Relaxed structures from a DFT study of gaseous GaMe2(CF3); name: dimethyl(trifluoromethyl)gallium

They can include metastable forms and fragments. An ion may have rearranged or come apart. Learned potentials proposed many of the starting structures.

The neutral form of GaMe2(CF3) (3 C, 3 F, 1 Ga and 6 H atoms, singlet), relaxed in ωB97X-D3(BJ):
13
pbc="F F F"
Ga -0.128 0.082 0.1
C -1.946 -0.603 -0.095
H -2.002 -1.62 0.328
H -2.205 -0.691 -1.162
H -2.697 0.025 0.404
C 0.555 1.593 1.132
H -0.231 2.115 1.696
H 1.042 2.315 0.456
H 1.328 1.247 1.837
F 0.87 -2.127 -1.456
C 1.291 -0.931 -0.96
F 2.416 -1.202 -0.237
F 1.706 -0.203 -2.042

The cation of GaMe2(CF3) (3 C, 3 F, 1 Ga and 6 H atoms, charge +1, doublet), relaxed in ωB97X-D3(BJ):
13
pbc="F F F"
Ga -0.562 0.362 0.419
C -1.981 -0.82 -0.08
H -1.716 -1.857 0.181
H -2.155 -0.758 -1.166
H -2.903 -0.535 0.452
C 0.631 1.692 1.103
H 0.097 2.335 1.82
H 1.015 2.309 0.276
H 1.48 1.208 1.612
F 0.758 -1.709 -1.853
C 1.328 -0.867 -1.033
F 2.03 -1.453 -0.092
F 1.978 0.093 -1.641

The anion of GaMe2(CF3) (3 C, 3 F, 1 Ga and 6 H atoms, charge -1, doublet), relaxed in ωB97X-D3(BJ):
13
pbc="F F F"
Ga -0.249 0.705 -0.322
C -1.882 -0.483 -0.183
H -1.63 -1.4 0.383
H -2.251 -0.789 -1.176
H -2.706 0.028 0.344
C 0.574 1.146 1.474
H -0.116 1.745 2.095
H 1.514 1.714 1.366
H 0.802 0.212 2.021
F 0.834 -0.911 -2.566
C 1.189 -0.466 -1.308
F 1.503 -1.635 -0.627
F 2.418 0.133 -1.501
